Relaxed point defects in Hf4SiC2 (Cmcm)

Each is one defect in a periodic cell, named by the atoms that it adds and removes. Nearby atoms may have rearranged, and its site needn't be the most stable one. Unless it was free, the lattice is the bulk crystal's, which may come from another functional.

One C vacancy (C19Hf40Si10), relaxed in r2SCAN:
69
Lattice="-8.4464 -5.5448 0 16.8929 0 0 0 0 11.524" pbc="T T T"
Hf 8.446 -5.534 0.021
Hf 3.366 0 0.004
Hf 13.526 0 0.004
C -1.683 -1.501 0.708
C 1.683 -1.501 0.708
C 5.053 -1.496 0.705
C 11.84 -1.496 0.705
Hf 6.668 -2.987 1.275
Hf 10.225 -2.987 1.275
Hf -3.354 -2.926 1.261
Hf 0 -2.936 1.26
Hf 3.354 -2.926 1.261
Si 8.446 -4.281 2.826
Si -5.043 -4.356 2.88
Si -1.674 -4.366 2.877
Si 1.674 -4.366 2.877
Si 5.043 -4.356 2.88
Hf 8.446 -0.871 2.901
Hf 1.668 -0.786 2.882
Hf 5.079 -0.816 2.875
Hf 11.813 -0.816 2.875
Hf 15.225 -0.786 2.882
Hf -3.364 -2.925 4.498
Hf 0 -2.935 4.498
Hf 3.364 -2.925 4.498
Hf 6.747 -2.949 4.507
Hf 10.146 -2.949 4.507
C 8.446 -1.518 5.038
C -1.69 -1.501 5.061
C 1.69 -1.501 5.061
C 5.062 -1.51 5.054
C 11.831 -1.51 5.054
Hf -5.066 -5.543 5.764
Hf 5.066 -5.543 5.764
Hf 0 -0.006 5.785
Hf 6.763 -0.003 5.751
Hf 10.129 -0.003 5.751
C -3.379 -4.036 6.46
C 0 -4.042 6.466
C 3.379 -4.036 6.46
C 6.756 -4.034 6.474
C 10.136 -4.034 6.474
Hf -1.683 -2.616 7.018
Hf 1.683 -2.616 7.018
Hf 5.064 -2.61 7.018
Hf 8.446 -2.606 7.031
Hf 11.829 -2.61 7.018
Hf -3.377 -4.728 8.638
Hf 3.377 -4.728 8.638
Si 0 -1.188 8.638
Si 3.372 -1.194 8.639
Si 13.521 -1.194 8.639
Hf -6.763 -4.71 8.658
Hf 0 -4.743 8.652
Hf 6.763 -4.71 8.658
Si 6.756 -1.205 8.653
Si 10.137 -1.205 8.653
Hf -1.678 -2.597 10.266
Hf 1.678 -2.597 10.266
Hf 5.054 -2.607 10.273
Hf 8.446 -2.633 10.306
Hf 11.838 -2.607 10.273
C 0 -4.086 10.844
C -3.372 -4.04 10.817
C 3.372 -4.04 10.817
C 6.748 -4.034 10.825
C 10.145 -4.034 10.825
Hf -1.781 -5.501 11.495
Hf 1.781 -5.501 11.495

One interstitial He atom (C8HeHf16Si4), relaxed in r2SCAN with the lattice free:
29
Lattice="-1.6972 -5.5618 0 6.7921 11.1225 -11.4872 18.6826 16.681 -22.9745" pbc="T T T"
Hf 22.079 21.432 -31.591
Hf 20.395 19.301 -29.983
Hf 20.382 22.239 -28.715
C 20.357 18.19 -27.994
Si 18.678 15.53 -25.85
He 18.699 18.475 -25.85
Hf 16.998 14.123 -24.159
C 17.009 18.198 -23.702
C 16.983 15.178 -22.247
Hf 15.27 13.738 -21.719
Si 13.587 12.315 -20.103
Hf 13.586 15.872 -20.109
Hf 11.873 13.739 -18.492
C 11.888 9.617 -17.965
Hf 10.19 11.116 -17.23
C 11.914 12.637 -16.51
Hf 11.903 8.562 -16.053
Hf 10.07 6.3 -14.362
Si 10.199 9.831 -14.362
Hf 8.479 8.497 -12.75
C 6.77 7.07 -12.218
Hf 8.493 5.554 -11.494
C 6.795 4.052 -10.789
Hf 6.807 8.18 -10.228
Si 5.095 6.756 -8.622
C 3.398 4.053 -6.448
Hf 3.384 2.936 -4.487
Hf 1.825 0.718 -2.875
Hf 0.002 -0.003 -0.009
